Relaxed structures from a DFT study of these cases:
- tricarbonyl(trimethylenemethane)ruthenium adsorbed on a full inhibitor layer of acetylacetone (enol) (bound by Hacac + OH* → C5H7O2* + H2O; 3.1 per nm²) on amorphous Ta2O5 with 4.7 OH per nm²
- the reaction O-H* + Ru(tmm)(CO)3 → O-Ru(CO)3(tmm·H)* (Ru(tmm)(CO)3 = tricarbonyl(trimethylenemethane)ruthenium) at a full inhibitor layer of acetylacetone (enol) (bound by Hacac + OH* → C5H7O2* + H2O; 3.1 per nm²) on amorphous Ta2O5 with 4.7 OH per nm²
- the reaction Ru(tmm)(CO)3 → Ru(tmm)(CO)2* + CO (Ru(tmm)(CO)3 = tricarbonyl(trimethylenemethane)ruthenium) at a full inhibitor layer of acetylacetone (enol) (bound by Hacac + OH* → C5H7O2* + H2O; 3.1 per nm²) on amorphous Ta2O5 with 4.7 OH per nm²
- the reaction [C5H7O2]* + Ru(tmm)(CO)3 → [C5H7O2]Ru(tmm)(CO)2* + CO (Ru(tmm)(CO)3 = tricarbonyl(trimethylenemethane)ruthenium) at a full inhibitor layer of acetylacetone (enol) (bound by Hacac + OH* → C5H7O2* + H2O; 3.1 per nm²) on amorphous Ta2O5 with 4.7 OH per nm²
- tricarbonyl(trimethylenemethane)ruthenium adsorbed on a full inhibitor layer of acetylacetone (enol) (bound by Hacac + OH* → C5H7O2* + H2O; 3.1 per nm²), less one molecule per cell, on amorphous Ta2O5 with 4.7 OH per nm²
- the reaction O-H* + Ru(tmm)(CO)3 → O-Ru(CO)3(tmm·H)* (Ru(tmm)(CO)3 = tricarbonyl(trimethylenemethane)ruthenium) at a full inhibitor layer of acetylacetone (enol) (bound by Hacac + OH* → C5H7O2* + H2O; 3.1 per nm²), less one molecule per cell, on amorphous Ta2O5 with 4.7 OH per nm²
- the reaction Ru(tmm)(CO)3 → Ru(tmm)(CO)2* + CO (Ru(tmm)(CO)3 = tricarbonyl(trimethylenemethane)ruthenium) at a full inhibitor layer of acetylacetone (enol) (bound by Hacac + OH* → C5H7O2* + H2O; 3.1 per nm²), less one molecule per cell, on amorphous Ta2O5 with 4.7 OH per nm²
- the reaction [C5H7O2]* + Ru(tmm)(CO)3 → [C5H7O2]Ru(tmm)(CO)2* + CO (Ru(tmm)(CO)3 = tricarbonyl(trimethylenemethane)ruthenium) at a full inhibitor layer of acetylacetone (enol) (bound by Hacac + OH* → C5H7O2* + H2O; 3.1 per nm²), less one molecule per cell, on amorphous Ta2O5 with 4.7 OH per nm²

They can include metastable forms and reference structures, such as a clean host or a free molecule. Learned potentials proposed many of the starting structures, and made any amorphous part.

A slab (C27H42O73RuTa24), relaxed in r2SCAN+rVV10 with the first 49 atoms held:
167
Lattice="11.1278 0 0 -0.443 11.4116 0 0 0 35" pbc="T T F"
H 3.724 9.519 6
H 2.882 7.387 6.176
O 2.842 9.295 6.318
O 2.924 6.495 6.567
H 0.595 9.244 6.573
H 1.854 0.684 7.546
O 0.745 9.534 7.479
H 6.773 5.905 7.679
O 9.882 7.999 7.74
O 7.698 6.181 7.752
O 4.599 10.291 7.785
O 2.536 0.328 8.125
O 4.84 5.154 8.054
Ta 2.679 9.712 8.248
Ta 3.183 6.081 8.387
O 7.596 0.341 8.471
O 9.711 10.951 8.577
H 5.228 4.593 8.747
O 1.61 5.16 8.701
O 10.525 2.332 8.774
O 10.202 5.142 8.752
Ta 9.133 6.652 8.841
O 3.209 7.957 8.753
Ta 5.841 0.005 9.033
O 1.934 2.64 8.963
Ta 10.502 9.309 9.037
O 4.866 1.625 9.154
Ta 9.224 1.087 9.33
Ta 0.371 3.85 9.551
O 7.918 2.576 9.663
O 1.227 9.525 9.707
Ta 3.028 1.444 9.814
O 8.508 8.423 9.819
O 3.427 10.754 9.916
O -0.254 7.551 10.129
O 3.652 5.793 10.381
O 8.093 5.995 10.474
O 5.946 4.169 10.618
O 5.814 10.594 10.649
Ta 7.89 4.029 10.814
O 9.86 3.814 10.904
O 9.649 0.663 11.041
O 5.704 8.032 10.97
O 10.435 9.963 11.014
O 1.763 1.004 11.234
O 3.557 2.826 11.165
O 1.224 3.877 11.188
Ta 7.494 7.897 11.373
O 2.809 8.551 11.393
Ta 4.34 4.615 11.549
Ta 0.816 8.447 11.563
Ta 4.323 9.602 11.642
Ta 0.237 0.009 12.206
O -0.064 2.026 12.54
O 7.746 9.41 12.467
O 7.985 3.512 12.567
O 1.379 6.797 12.564
Ta 1.954 2.703 12.699
O 1.007 9.984 12.7
O 3.723 11.098 12.675
O 10.328 8.046 12.796
O 5.381 5.546 12.867
Ta 10.018 3.576 12.983
O 2.942 4.594 12.975
O 9.93 5.427 12.995
O 7.72 6.847 13.038
O 4.806 8.837 13.353
O 3.619 2.256 13.584
O 1.607 0.868 13.702
O 9.755 11.047 13.692
O 0.76 3.934 13.778
Ta 1.784 5.796 14.069
Ta 9.678 6.966 14.141
Ta 8.235 10.126 14.164
O 6.864 11.402 14.233
Ta 3.419 0.475 14.304
Ta 6.538 5.868 14.319
O 9.309 3.12 14.702
O 2.995 7.077 14.788
O 0.175 6.48 15.011
O 8.741 8.472 14.987
O 3.088 10.035 15.021
O 6.412 4.11 15.05
Ta 4.227 8.537 15.144
O 8.352 5.684 15.222
O 5.038 0.831 15.418
O 5.623 7.004 15.393
O 2.414 4.419 15.666
O 5.93 9.58 15.793
H 0.193 0.291 15.948
O 2.551 1.319 16.014
Ta 8.051 3.749 15.973
Ta 6.674 0.327 16.069
O 8.287 10.886 16.171
H 10.256 1.57 16.45
O 7.505 2.01 16.486
H 6.425 9.138 16.526
H 1.247 7.94 16.577
H 1.305 9.676 16.726
C 10.708 0.636 16.787
C 2.927 4.29 16.817
O 3.761 8.549 17.135
C 9.222 11.043 17.113
C 2.948 1.741 17.154
O 9.604 4.127 17.222
H 4.335 5.826 17.198
H 2.669 6.345 17.273
C 1.385 8.747 17.3
C 3.135 3.075 17.509
C 3.336 5.534 17.537
H 0.229 0.83 17.638
O 7.058 4.619 17.612
H 0.552 5.727 17.621
H 3.418 11.342 17.776
C 2.743 8.7 17.93
O 7.47 8.749 17.915
O 5.852 11.262 17.851
H 0.588 8.72 18.041
C 3.193 0.686 18.188
C 9.812 4.98 18.173
C 9.2 10.352 18.279
H 2.249 0.181 18.415
H 5.614 10.446 18.354
H 3.514 3.211 18.513
C 0.113 5.226 18.489
H 0.644 4.278 18.601
H 3.359 5.404 18.617
C 7.436 5.367 18.573
C 8.286 9.295 18.658
C 8.788 5.617 18.848
H 6.106 6.951 18.924
H 7.301 1.961 19.034
H 9.95 10.626 19.013
H 3.619 1.08 19.109
C 2.873 8.801 19.296
H 5.48 5.354 19.388
H 0.247 5.848 19.373
C 6.361 5.989 19.39
H 8.921 2.68 19.533
O 5.184 9.291 19.543
H 9.036 6.276 19.663
C 8.056 2.084 19.799
H 1.958 8.765 19.875
C 4.094 8.956 20.03
C 8.421 8.866 20.102
H 9.408 8.422 20.271
H 6.224 0.263 20.445
H 6.689 6.191 20.408
H 7.638 8.165 20.37
H 8.358 9.743 20.748
C 8.211 1.056 20.777
O 4.46 3.426 20.916
C 6.996 0.425 21.186
C 5.508 3.126 21.273
C 4.01 8.716 21.523
H 10.015 1.931 21.609
H 3.652 7.705 21.731
C 9.129 1.351 21.834
Ru 7.235 2.554 21.842
H 4.988 8.861 21.977
H 3.294 9.405 21.979
H 6.583 11.129 22.006
C 8.044 4.269 22.073
O 8.558 5.285 22.217
H 9.209 0.661 22.666
C 6.781 2.265 23.677
O 6.529 2.044 24.771

A slab (C27H42O73RuTa24), relaxed in r2SCAN+rVV10 with the first 49 atoms held:
167
Lattice="11.1278 0 0 -0.443 11.4116 0 0 0 35" pbc="T T F"
H 3.724 9.519 6
H 2.882 7.387 6.176
O 2.842 9.295 6.318
O 2.924 6.495 6.567
H 0.595 9.244 6.573
H 1.854 0.684 7.546
O 0.745 9.534 7.479
H 6.773 5.905 7.679
O 9.882 7.999 7.74
O 7.698 6.181 7.752
O 4.599 10.291 7.785
O 2.536 0.328 8.125
O 4.84 5.154 8.054
Ta 2.679 9.712 8.248
Ta 3.183 6.081 8.387
O 7.596 0.341 8.471
O 9.711 10.951 8.577
H 5.228 4.593 8.747
O 1.61 5.16 8.701
O 10.525 2.332 8.774
O 10.202 5.142 8.752
Ta 9.133 6.652 8.841
O 3.209 7.957 8.753
Ta 5.841 0.005 9.033
O 1.934 2.64 8.963
Ta 10.502 9.309 9.037
O 4.866 1.625 9.154
Ta 9.224 1.087 9.33
Ta 0.371 3.85 9.551
O 7.918 2.576 9.663
O 1.227 9.525 9.707
Ta 3.028 1.444 9.814
O 8.508 8.423 9.819
O 3.427 10.754 9.916
O -0.254 7.551 10.129
O 3.652 5.793 10.381
O 8.093 5.995 10.474
O 5.946 4.169 10.618
O 5.814 10.594 10.649
Ta 7.89 4.029 10.814
O 9.86 3.814 10.904
O 9.649 0.663 11.041
O 5.704 8.032 10.97
O 10.435 9.963 11.014
O 1.763 1.004 11.234
O 3.557 2.826 11.165
O 1.224 3.877 11.188
Ta 7.494 7.897 11.373
O 2.809 8.551 11.393
Ta 4.34 4.614 11.55
Ta 0.815 8.446 11.563
Ta 4.322 9.603 11.64
Ta 0.236 0.008 12.207
O -0.063 2.026 12.54
O 7.743 9.409 12.469
O 7.985 3.514 12.567
O 1.38 6.798 12.565
Ta 1.954 2.703 12.699
O 1.007 9.984 12.7
O 3.723 11.098 12.674
O 10.328 8.045 12.796
O 5.381 5.544 12.868
Ta 10.018 3.577 12.983
O 2.942 4.594 12.975
O 9.932 5.427 12.997
O 7.721 6.846 13.038
O 4.807 8.838 13.352
O 3.618 2.256 13.584
O 1.607 0.867 13.703
O 9.753 11.044 13.692
O 0.761 3.934 13.779
Ta 1.785 5.796 14.07
Ta 9.679 6.967 14.143
Ta 8.231 10.127 14.165
O 6.868 11.41 14.232
Ta 3.419 0.475 14.302
Ta 6.539 5.867 14.318
O 9.31 3.118 14.702
O 2.996 7.079 14.788
O 0.176 6.481 15.012
O 8.743 8.472 14.988
O 3.09 10.036 15.02
O 6.414 4.109 15.051
Ta 4.229 8.538 15.142
O 8.354 5.684 15.223
O 5.039 0.832 15.416
O 5.625 7.004 15.392
O 2.414 4.424 15.667
O 5.941 9.58 15.781
H 0.191 0.283 15.94
O 2.552 1.322 16.014
Ta 8.053 3.748 15.973
Ta 6.675 0.328 16.069
O 8.289 10.887 16.172
H 10.268 1.567 16.457
O 7.505 2.01 16.489
H 6.432 9.138 16.519
H 1.256 7.958 16.571
H 1.313 9.693 16.744
C 10.716 0.628 16.785
C 2.931 4.294 16.817
O 3.771 8.555 17.133
C 9.225 11.04 17.113
C 2.955 1.744 17.152
O 9.605 4.127 17.223
H 4.337 5.832 17.198
H 2.67 6.349 17.274
C 1.396 8.756 17.304
C 3.144 3.079 17.506
C 3.339 5.538 17.537
H 0.244 0.812 17.633
O 7.059 4.622 17.611
H 0.551 5.736 17.613
H 3.405 11.331 17.761
O 5.846 11.256 17.846
C 2.754 8.702 17.932
O 7.469 8.751 17.915
H 0.599 8.718 18.046
C 3.205 0.69 18.186
C 9.813 4.986 18.169
C 9.2 10.352 18.28
H 2.257 0.206 18.441
H 5.611 10.442 18.355
H 3.528 3.215 18.509
C 0.115 5.235 18.483
H 0.648 4.288 18.596
H 3.362 5.408 18.617
C 7.438 5.373 18.569
C 8.282 9.298 18.66
C 8.791 5.626 18.841
H 6.113 6.96 18.925
H 7.219 2.002 19.031
H 9.951 10.623 19.014
H 3.662 1.081 19.094
C 2.886 8.786 19.299
H 5.481 5.363 19.382
H 0.249 5.859 19.365
C 6.364 5.996 19.387
H 8.86 2.686 19.509
O 5.194 9.285 19.55
H 9.038 6.29 19.653
C 7.988 2.104 19.785
H 1.972 8.739 19.877
C 4.111 8.92 20.031
C 8.409 8.876 20.107
H 9.402 8.455 20.291
H 6.135 0.311 20.44
H 6.692 6.192 20.407
H 7.637 8.162 20.37
C 8.14 1.062 20.749
H 8.318 9.756 20.747
O 4.437 3.499 20.969
C 6.92 0.45 21.171
C 5.485 3.177 21.31
C 4.05 8.588 21.507
H 9.973 1.896 21.559
H 3.944 7.507 21.631
C 9.08 1.329 21.794
Ru 7.21 2.569 21.844
H 4.963 8.915 22.001
H 3.183 9.048 21.983
H 6.507 11.144 21.982
C 8.049 4.269 22.074
O 8.585 5.274 22.21
H 9.161 0.63 22.617
C 6.776 2.269 23.684
O 6.532 2.047 24.78

A slab (C27H42O73RuTa24), relaxed in r2SCAN+rVV10 with the first 49 atoms held:
167
Lattice="11.1278 0 0 -0.443 11.4116 0 0 0 35" pbc="T T F"
H 3.724 9.519 6
H 2.882 7.387 6.176
O 2.842 9.295 6.318
O 2.924 6.495 6.567
H 0.595 9.244 6.573
H 1.854 0.684 7.546
O 0.745 9.534 7.479
H 6.773 5.905 7.679
O 9.882 7.999 7.74
O 7.698 6.181 7.752
O 4.599 10.291 7.785
O 2.536 0.328 8.125
O 4.84 5.154 8.054
Ta 2.679 9.712 8.248
Ta 3.183 6.081 8.387
O 7.596 0.341 8.471
O 9.711 10.951 8.577
H 5.228 4.593 8.747
O 1.61 5.16 8.701
O 10.525 2.332 8.774
O 10.202 5.142 8.752
Ta 9.133 6.652 8.841
O 3.209 7.957 8.753
Ta 5.841 0.005 9.033
O 1.934 2.64 8.963
Ta 10.502 9.309 9.037
O 4.866 1.625 9.154
Ta 9.224 1.087 9.33
Ta 0.371 3.85 9.551
O 7.918 2.576 9.663
O 1.227 9.525 9.707
Ta 3.028 1.444 9.814
O 8.508 8.423 9.819
O 3.427 10.754 9.916
O -0.254 7.551 10.129
O 3.652 5.793 10.381
O 8.093 5.995 10.474
O 5.946 4.169 10.618
O 5.814 10.594 10.649
Ta 7.89 4.029 10.814
O 9.86 3.814 10.904
O 9.649 0.663 11.041
O 5.704 8.032 10.97
O 10.435 9.963 11.014
O 1.763 1.004 11.234
O 3.557 2.826 11.165
O 1.224 3.877 11.188
Ta 7.494 7.897 11.373
O 2.809 8.551 11.393
Ta 4.34 4.614 11.549
Ta 0.815 8.447 11.562
Ta 4.321 9.606 11.634
Ta 0.232 0.005 12.213
O -0.063 2.024 12.548
O 7.727 9.408 12.476
O 7.985 3.517 12.569
O 1.383 6.796 12.562
Ta 1.954 2.702 12.699
O 1.006 9.983 12.702
O 3.726 11.097 12.674
O 10.328 8.04 12.788
O 5.386 5.538 12.87
Ta 10.016 3.577 12.987
O 2.943 4.595 12.974
O 9.935 5.424 13.003
O 7.725 6.844 13.038
O 4.817 8.836 13.34
O 3.623 2.257 13.58
O 1.613 0.864 13.707
O 9.742 11.023 13.683
O 0.764 3.934 13.78
Ta 1.787 5.799 14.067
Ta 9.681 6.973 14.144
O 7.333 0.056 14.224
Ta 8.207 10.129 14.173
Ta 3.429 0.48 14.306
Ta 6.547 5.859 14.318
O 9.305 3.12 14.708
O 3.005 7.09 14.778
O 0.183 6.488 15.009
O 8.755 8.476 14.99
O 3.118 10.04 15.023
O 6.421 4.107 15.061
Ta 4.249 8.533 15.126
O 8.359 5.686 15.223
O 5.054 0.843 15.411
O 5.634 7 15.392
O 2.427 4.43 15.663
O 6.021 9.58 15.708
H 0.186 0.304 15.852
O 2.573 1.333 16.016
Ta 8.062 3.756 15.989
Ta 6.694 0.348 16.061
O 8.31 10.913 16.164
H 10.309 1.599 16.434
O 7.507 2.025 16.534
H 6.488 9.142 16.459
H 1.31 7.978 16.563
C 10.755 0.646 16.728
H 1.361 9.712 16.739
C 2.939 4.306 16.816
O 3.829 8.569 17.128
C 9.265 11.07 17.084
C 2.969 1.757 17.156
O 9.612 4.139 17.229
H 4.341 5.846 17.205
H 2.672 6.364 17.253
C 1.45 8.774 17.297
C 3.153 3.094 17.508
C 3.338 5.556 17.531
H 0.317 0.81 17.551
O 7.067 4.665 17.611
H 0.563 5.729 17.659
O 5.846 11.21 17.811
H 3.447 11.366 17.781
C 2.81 8.723 17.923
O 7.538 8.774 17.914
H 0.656 8.732 18.042
C 3.217 0.705 18.192
C 9.827 4.966 18.2
H 5.61 10.396 18.323
C 9.26 10.388 18.256
H 2.274 0.198 18.418
H 3.534 3.231 18.513
C 0.131 5.201 18.514
H 0.656 4.248 18.596
H 3.343 5.435 18.613
C 7.453 5.396 18.582
C 8.355 9.329 18.648
C 8.808 5.598 18.885
H 6.222 7.058 18.917
H 10.025 10.662 18.973
H 3.643 1.1 19.113
H 6.548 2.162 19.051
H 5.467 5.506 19.322
C 2.937 8.817 19.29
H 0.269 5.796 19.415
C 6.393 6.073 19.372
O 5.253 9.27 19.54
O 10.274 2.156 19.625
H 9.059 6.245 19.711
H 2.019 8.788 19.864
H 7.231 0.02 20.024
C 6.268 2.49 20.045
C 4.16 8.939 20.025
H 5.721 3.422 20.111
C 8.508 8.906 20.094
H 9.479 8.421 20.235
C 9.388 2.222 20.348
H 6.695 6.233 20.406
H 7.707 8.236 20.387
H 8.504 9.785 20.742
C 6.941 0.384 20.999
C 6.066 1.511 21.067
C 4.093 8.63 21.505
Ru 7.919 2.32 21.569
H 4.083 7.544 21.641
H 6.473 11.068 21.801
C 8.117 4.167 22.013
H 3.18 9.017 21.96
H 4.966 9.034 22.012
O 8.213 5.274 22.299
C 5.849 2.037 22.38
H 5.289 2.959 22.486
C 8.857 1.625 23.081
H 5.795 1.35 23.215
O 9.39 1.175 23.989

A slab (C20H36O70Ta24), relaxed in r2SCAN+rVV10 with the first 49 atoms held:
150
Lattice="11.1278 0 0 -0.443 11.4116 0 0 0 30" pbc="T T F"
H 3.724 9.519 6
H 2.882 7.387 6.176
O 2.842 9.295 6.318
O 2.924 6.495 6.567
H 0.595 9.244 6.573
H 1.854 0.684 7.546
O 0.745 9.534 7.479
H 6.773 5.905 7.679
O 9.882 7.999 7.74
O 7.698 6.181 7.752
O 4.599 10.291 7.785
O 2.536 0.328 8.125
O 4.84 5.154 8.054
Ta 2.679 9.712 8.248
Ta 3.183 6.081 8.387
O 7.596 0.341 8.471
O 9.711 10.951 8.577
H 5.228 4.593 8.747
O 1.61 5.16 8.701
O 10.525 2.332 8.774
O 10.202 5.142 8.752
Ta 9.133 6.652 8.841
O 3.209 7.957 8.753
Ta 5.841 0.005 9.033
O 1.934 2.64 8.963
Ta 10.502 9.309 9.037
O 4.866 1.625 9.154
Ta 9.224 1.087 9.33
Ta 0.371 3.85 9.551
O 7.918 2.576 9.663
O 1.227 9.525 9.707
Ta 3.028 1.444 9.814
O 8.508 8.423 9.819
O 3.427 10.754 9.916
O -0.254 7.551 10.129
O 3.652 5.793 10.381
O 8.093 5.995 10.474
O 5.946 4.169 10.618
O 5.814 10.594 10.649
Ta 7.89 4.029 10.814
O 9.86 3.814 10.904
O 9.649 0.663 11.041
O 5.704 8.032 10.97
O 10.435 9.963 11.014
O 1.763 1.004 11.234
O 3.557 2.826 11.165
O 1.224 3.877 11.188
Ta 7.494 7.897 11.373
O 2.809 8.551 11.393
Ta 4.34 4.614 11.55
Ta 0.815 8.447 11.563
Ta 4.323 9.602 11.642
Ta 0.237 0.01 12.206
O -0.063 2.028 12.54
O 7.745 9.412 12.464
O 7.985 3.512 12.567
O 1.378 6.797 12.564
Ta 1.955 2.704 12.7
O 1.006 9.985 12.7
O 3.726 11.1 12.674
O 10.326 8.047 12.795
O 5.383 5.54 12.87
Ta 10.018 3.577 12.984
O 2.942 4.595 12.975
O 9.931 5.428 12.993
O 7.719 6.847 13.038
O 4.802 8.836 13.354
O 3.622 2.259 13.583
O 1.611 0.869 13.7
O 9.754 11.053 13.693
O 0.761 3.934 13.78
Ta 1.782 5.796 14.068
Ta 9.676 6.966 14.14
Ta 8.235 10.128 14.16
O 6.862 11.396 14.242
Ta 3.425 0.479 14.302
Ta 6.538 5.869 14.322
O 9.31 3.125 14.704
O 2.992 7.076 14.79
O 0.172 6.479 15.01
O 8.739 8.473 14.984
O 3.082 10.038 15.018
O 6.413 4.113 15.062
Ta 4.22 8.54 15.145
O 8.353 5.687 15.221
O 5.04 0.828 15.424
O 5.62 7.007 15.391
O 2.415 4.42 15.672
O 5.908 9.582 15.806
H 0.204 0.202 15.952
O 2.548 1.331 16.008
Ta 8.053 3.747 15.98
Ta 6.675 0.326 16.085
O 8.278 10.868 16.177
H 10.295 1.51 16.435
O 7.517 2.008 16.484
H 6.403 9.134 16.536
H 1.236 7.928 16.556
H 1.292 9.665 16.689
C 10.726 0.571 16.785
C 2.942 4.291 16.817
C 2.961 1.742 17.147
O 3.742 8.549 17.138
C 9.215 11.005 17.118
O 9.611 4.133 17.224
H 4.348 5.838 17.174
H 2.678 6.342 17.286
C 1.365 8.741 17.273
C 3.155 3.075 17.505
C 3.359 5.536 17.532
H 0.249 0.76 17.635
O 7.068 4.622 17.624
H 0.54 5.748 17.586
H 3.396 11.314 17.727
C 2.715 8.703 17.919
O 7.428 8.734 17.922
O 5.854 11.269 17.86
H 0.558 8.722 18.003
C 3.214 0.677 18.168
C 9.823 4.979 18.177
C 9.171 10.323 18.289
H 2.264 0.203 18.432
H 5.592 10.477 18.388
H 3.554 3.206 18.503
C 0.127 5.245 18.465
H 0.671 4.304 18.569
C 7.45 5.339 18.606
H 3.405 5.405 18.611
C 8.22 9.3 18.674
C 8.801 5.596 18.875
H 6.049 6.856 19.016
H 9.92 10.588 19.027
H 3.693 1.051 19.071
H 0.272 5.872 19.343
C 2.825 8.822 19.286
H 5.529 5.225 19.489
C 6.375 5.908 19.465
O 5.131 9.325 19.569
H 9.052 6.255 19.693
H 1.899 8.797 19.847
C 4.031 9.003 20.04
C 8.271 8.942 20.143
H 7.524 8.194 20.38
H 9.272 8.596 20.418
H 6.729 6.115 20.473
H 8.071 9.839 20.733
C 3.917 8.793 21.537
H 3.763 7.732 21.75
H 3.056 9.327 21.945
H 4.827 9.13 22.028

A slab (C27H42O73RuTa24), relaxed in r2SCAN+rVV10 with the first 49 atoms held:
167
Lattice="11.1278 0 0 -0.443 11.4116 0 0 0 35" pbc="T T F"
H 3.724 9.519 6
H 2.882 7.387 6.176
O 2.842 9.295 6.318
O 2.924 6.495 6.567
H 0.595 9.244 6.573
H 1.854 0.684 7.546
O 0.745 9.534 7.479
H 6.773 5.905 7.679
O 9.882 7.999 7.74
O 7.698 6.181 7.752
O 4.599 10.291 7.785
O 2.536 0.328 8.125
O 4.84 5.154 8.054
Ta 2.679 9.712 8.248
Ta 3.183 6.081 8.387
O 7.596 0.341 8.471
O 9.711 10.951 8.577
H 5.228 4.593 8.747
O 1.61 5.16 8.701
O 10.525 2.332 8.774
O 10.202 5.142 8.752
Ta 9.133 6.652 8.841
O 3.209 7.957 8.753
Ta 5.841 0.005 9.033
O 1.934 2.64 8.963
Ta 10.502 9.309 9.037
O 4.866 1.625 9.154
Ta 9.224 1.087 9.33
Ta 0.371 3.85 9.551
O 7.918 2.576 9.663
O 1.227 9.525 9.707
Ta 3.028 1.444 9.814
O 8.508 8.423 9.819
O 3.427 10.754 9.916
O -0.254 7.551 10.129
O 3.652 5.793 10.381
O 8.093 5.995 10.474
O 5.946 4.169 10.618
O 5.814 10.594 10.649
Ta 7.89 4.029 10.814
O 9.86 3.814 10.904
O 9.649 0.663 11.041
O 5.704 8.032 10.97
O 10.435 9.963 11.014
O 1.763 1.004 11.234
O 3.557 2.826 11.165
O 1.224 3.877 11.188
Ta 7.494 7.897 11.373
O 2.809 8.551 11.393
Ta 4.345 4.62 11.553
Ta 0.815 8.448 11.556
Ta 4.323 9.608 11.664
Ta 0.235 0.007 12.215
O 7.755 9.423 12.447
O -0.056 2.024 12.533
O 1.347 6.773 12.518
O 7.981 3.503 12.562
Ta 1.963 2.69 12.69
O 0.99 9.973 12.72
O 3.735 11.105 12.689
O 10.317 8.057 12.796
O 5.38 5.545 12.884
Ta 10.024 3.576 12.969
O 2.944 4.58 12.969
O 9.918 5.431 12.981
O 7.717 6.849 13.034
O 4.807 8.834 13.381
O 3.633 2.273 13.625
O 1.633 0.864 13.677
O 0.755 3.927 13.748
O 9.727 11.121 13.7
Ta 1.759 5.784 14.029
Ta 9.672 6.963 14.129
Ta 8.227 10.133 14.145
Ta 3.443 0.499 14.339
Ta 6.539 5.895 14.331
O 6.753 11.219 14.359
O 9.315 3.142 14.688
O 3.014 7.035 14.674
O 0.165 6.467 14.985
O 8.707 8.482 14.973
O 3.133 10.049 15.018
O 6.391 4.154 15.098
O 8.357 5.692 15.216
Ta 4.186 8.517 15.163
O 5.68 7.099 15.385
O 4.995 0.821 15.574
H 1.167 8.612 15.556
O 2.32 4.374 15.659
H 0.098 0.391 15.858
O 2.446 1.16 16.011
Ta 8.056 3.749 15.968
O 5.63 9.605 16.191
O 8.23 10.848 16.235
Ta 6.614 0.283 16.273
H 10.106 1.591 16.424
O 7.512 2.012 16.411
H 1.176 10.044 16.545
H 3.933 6.049 16.583
C 1.051 8.959 16.578
C 10.632 0.688 16.727
C 2.999 4.151 16.695
H 6.291 9.099 16.713
H 0.047 8.727 16.924
O 3.298 8.236 17.034
C 9.236 11.022 17.081
C 2.731 1.632 17.174
O 9.663 3.996 17.217
C 3.898 5.193 17.235
H 4.901 4.782 17.359
H 0.181 0.911 17.548
C 2.954 2.955 17.475
C 2.087 8.345 17.481
O 7.165 4.642 17.645
O 7.649 8.642 17.92
H 3.854 0.096 18.103
O 6.432 0.188 18.108
H 0.691 5.297 18.231
H 3.565 5.532 18.221
C 9.407 10.233 18.177
H 1.67 11.276 18.223
C 2.903 0.616 18.265
C 9.889 4.477 18.388
H 3.305 3.119 18.483
H 0.676 3.572 18.531
C 8.662 9.049 18.499
C 0.187 4.508 18.802
C 7.569 5.144 18.751
C 1.667 7.991 18.754
H 5.745 9.177 18.821
H 10.262 10.458 18.803
H 0.643 8.273 18.955
H 6.686 6.989 19.064
H 4.063 9.685 19.068
H 2.915 1.082 19.249
C 8.885 4.99 19.199
H 9.878 7.457 19.194
O 9.619 1.791 19.437
H 5.574 5.672 19.359
C 6.602 5.985 19.5
C 8.546 1.421 19.552
C 9.245 8.232 19.633
C 4.972 9.351 19.561
C 5.761 2.477 19.736
O 5.102 3.403 19.822
O 3.419 6.77 19.832
C 2.314 7.324 19.846
H 0.306 4.715 19.864
H 4.748 8.39 20.033
Ru 6.773 0.88 20.057
H 9.156 5.386 20.166
H 8.461 7.729 20.192
H 9.859 8.833 20.304
H 7.448 9.602 20.521
H 6.842 6.043 20.562
C 5.423 10.273 20.629
H 3.567 11.329 20.688
H 0.471 7.069 20.988
C 6.784 10.29 21.019
C 1.523 7.316 21.148
C 4.56 11.273 21.114
H 1.551 8.315 21.595
C 7.148 1.552 21.749
H 1.971 6.608 21.843
H 7.057 10.533 22.039
H 5.093 0.229 22.129
O 7.391 1.98 22.784
